Relaxed crystal structures

ZrBi2 (Pnnm), relaxed in r2SCAN+rVV10:
{"group": "Pnnm", "cell": {"a": 10.303, "b": 15.545, "c": 4.024}, "sites": [["Zr", "4g", 0.0214, 0.2488, 0], ["Zr", "4g", 0.1639, 0.506, 0], ["Bi", "4g", 0.122, 0.0571, 0], ["Bi", "4g", 0.2671, 0.6995, 0], ["Bi", "4g", 0.344, 0.348, 0], ["Bi", "4g", 0.4875, 0.8944, 0]]}

AuBi2 (Pa-3), relaxed in r2SCAN+rVV10:
{"group": "Pa-3", "cell": {"a": 6.933}, "sites": [["Au", "4a", 0, 0, 0], ["Bi", "8c", 0.3723, 0.3723, 0.3723]]}

AuBi2 (I4/mmm), relaxed in r2SCAN+rVV10:
{"group": "I4/mmm", "cell": {"a": 3.663, "c": 11.583}, "sites": [["Au", "2a", 0, 0, 0], ["Bi", "4e", 0, 0, 0.3562]]}
